Relaxed structures: MgAt2

Superlattices of MgAt2 and CdAt2 were built with (001) interfaces. Each has n planes of Mg and then n of Cd, and n was varied. Each stands free: its atoms and lattice relaxed, so the two kinds of layer share one in-plane lattice. The two pure crystals are given unstrained, in the same structure.

MgAt2 (I-42d), relaxed in r2SCAN+SOC:
{"group": "I-42d", "cell": {"a": 6.677, "c": 12.411}, "sites": [["At", "8d", 0.2401, 0.75, 0.625], ["Mg", "4a", 0, 0, 0]]}

MgCdAt4 (I-4), 1 + 1 superlattice, relaxed in PBEsol:
{"group": "I-4", "cell": {"a": 6.467, "c": 12.303}, "sites": [["At", "8g", 0.2235, 0.7481, 0.3773], ["Cd", "2d", 0, 0.5, 0.75], ["Mg", "2a", 0, 0, 0]]}

MgCdAt4 (I-4), 1 + 1 superlattice, relaxed in r2SCAN:
{"group": "I-4", "cell": {"a": 6.672, "c": 12.457}, "sites": [["At", "8g", 0.2373, 0.746, 0.3773], ["Cd", "2d", 0, 0.5, 0.75], ["Mg", "2a", 0, 0, 0]]}

MgCdAt4 (I-4), 1 + 1 superlattice, relaxed in r2SCAN+SOC:
{"group": "I-4", "cell": {"a": 6.658, "c": 12.536}, "sites": [["At", "8g", 0.2325, 0.7454, 0.3774], ["Cd", "2d", 0, 0.5, 0.75], ["Mg", "2a", 0, 0, 0]]}

MgCdAt4 (P2221), 2 + 2 superlattice, relaxed in PBEsol:
{"group": "P222_1", "cell": {"a": 6.466, "b": 12.314, "c": 6.47}, "sites": [["At", "2a", 0.2729, 0, 0.5], ["At", "2b", 0.2206, 0.5, 0.5], ["At", "4e", 0.2464, 0.2475, 0.9736], ["Cd", "2d", 0.5, 0.3739, 0.25], ["Mg", "2c", 0, 0.124, 0.25]]}

MgCdAt4 (P2221), 2 + 2 superlattice, relaxed in r2SCAN:
{"group": "P222_1", "cell": {"a": 6.667, "b": 12.472, "c": 6.674}, "sites": [["At", "2a", 0.2581, 0, 0.5], ["At", "2b", 0.2331, 0.5, 0.5], ["At", "4e", 0.2457, 0.2465, 0.9874], ["Cd", "2d", 0.5, 0.3736, 0.25], ["Mg", "2c", 0, 0.1236, 0.25]]}

MgCdAt4 (I-4), 3 + 3 superlattice, relaxed in HSE06:
{"group": "I-4", "cell": {"a": 6.891, "c": 36.857}, "sites": [["At", "8g", 0.2439, 0.25, 0.5411], ["At", "8g", 0.246, 0.7489, 0.6231], ["At", "8g", 0.2467, 0.2502, 0.7078], ["Cd", "2c", 0, 0.5, 0.25], ["Cd", "4e", 0, 0, 0.1655], ["Mg", "2b", 0, 0, 0.5], ["Mg", "4f", 0, 0.5, 0.5823]]}

MgCdAt4 (I-4), 3 + 3 superlattice, relaxed in PBEsol:
{"group": "I-4", "cell": {"a": 6.474, "c": 36.904}, "sites": [["At", "8g", 0.2205, 0.7509, 0.9582], ["At", "8g", 0.2236, 0.7469, 0.6261], ["At", "8g", 0.2281, 0.7503, 0.2915], ["Cd", "2b", 0, 0, 0.5], ["Cd", "4f", 0, 0.5, 0.0839], ["Mg", "2d", 0, 0.5, 0.75], ["Mg", "4e", 0, 0, 0.1671]]}

MgCdAt4 (I-4), 3 + 3 superlattice, relaxed in r2SCAN:
{"group": "I-4", "cell": {"a": 6.673, "c": 37.416}, "sites": [["At", "8g", 0.2325, 0.2501, 0.708], ["At", "8g", 0.2375, 0.2461, 0.3765], ["At", "8g", 0.243, 0.2498, 0.0413], ["Cd", "2c", 0, 0.5, 0.25], ["Cd", "4e", 0, 0, 0.1659], ["Mg", "2b", 0, 0, 0.5], ["Mg", "4f", 0, 0.5, 0.5826]]}

MgCdAt4 (P2221), 4 + 4 superlattice, relaxed in HSE06:
{"group": "P222_1", "cell": {"a": 6.891, "b": 24.579, "c": 6.889}, "sites": [["At", "2a", 0.2569, 0, 0.5], ["At", "2b", 0.2463, 0.5, 0.5], ["At", "4e", 0.2488, 0.2465, 0.496], ["At", "4e", 0.2499, 0.1235, 0.0061], ["At", "4e", 0.25, 0.3735, 0.0034], ["Cd", "2c", 0, 0.3102, 0.75], ["Cd", "2d", 0.5, 0.4368, 0.75], ["Mg", "2c", 0, 0.1852, 0.25], ["Mg", "2d", 0.5, 0.0619, 0.25]]}

MgCdAt4 (P2221), 4 + 4 superlattice, relaxed in PBEsol:
{"group": "P222_1", "cell": {"a": 6.473, "b": 24.622, "c": 6.472}, "sites": [["At", "2a", 0.2288, 0, 0.5], ["At", "2b", 0.2201, 0.5, 0.5], ["At", "4e", 0.2493, 0.3745, 0.0298], ["At", "4e", 0.2502, 0.1246, 0.9782], ["At", "4e", 0.2763, 0.2482, 0.4969], ["Cd", "2c", 0, 0.3115, 0.75], ["Cd", "2d", 0.5, 0.4372, 0.75], ["Mg", "2c", 0, 0.1867, 0.25], ["Mg", "2d", 0.5, 0.0624, 0.25]]}

MgCdAt4 (P2221), 4 + 4 superlattice, relaxed in r2SCAN:
{"group": "P222_1", "cell": {"a": 6.678, "b": 24.928, "c": 6.673}, "sites": [["At", "2a", 0.2433, 0, 0.5], ["At", "2b", 0.2327, 0.5, 0.5], ["At", "4e", 0.2496, 0.1239, 0.9933], ["At", "4e", 0.2503, 0.3739, 0.0176], ["At", "4e", 0.2626, 0.2474, 0.496], ["Cd", "2c", 0, 0.311, 0.75], ["Cd", "2d", 0.5, 0.437, 0.75], ["Mg", "2c", 0, 0.1861, 0.25], ["Mg", "2d", 0.5, 0.0621, 0.25]]}

CdAt2 (I-42d), relaxed in r2SCAN+SOC:
{"group": "I-42d", "cell": {"a": 6.631, "c": 12.711}, "sites": [["At", "8d", 0.2252, 0.75, 0.625], ["Cd", "4a", 0, 0, 0]]}
